Relaxed crystal structures

Fe6SiP2 (P-62m), relaxed in r2SCAN:
{"group": "P-62m", "cell": {"a": 6.079, "c": 3.204}, "sites": [["Fe", "3f", 0.2681, 0, 0], ["Fe", "3g", 0.5985, 0, 0.5], ["P", "2c", "1/3", "2/3", 0], ["Si", "1b", 0, 0, 0.5]]}

Mn3Fe3Ge2P (P-62m), relaxed in r2SCAN:
{"group": "P-62m", "cell": {"a": 6.416, "c": 3.131}, "sites": [["Fe", "3f", 0.2523, 0, 0], ["Mn", "3g", 0.6149, 0, 0.5], ["Ge", "2c", "1/3", "2/3", 0], ["P", "1b", 0, 0, 0.5]]}

Mn3Fe4P (Im-3m), relaxed in r2SCAN:
{"group": "Im-3m", "cell": {"a": 5.673}, "sites": [["P", "2a", 0, 0, 0], ["Mn", "6b", 0, 0.5, 0.5], ["Fe", "8c", 0.25, 0.25, 0.25]]}

Fe6RhP (I4/mmm), relaxed in r2SCAN:
{"group": "I4/mmm", "cell": {"a": 5.531, "c": 6.445}, "sites": [["P", "2a", 0, 0, 0], ["Rh", "2b", 0, 0, 0.5], ["Fe", "4c", 0, 0.5, 0], ["Fe", "8f", 0.25, 0.25, 0.25]]}
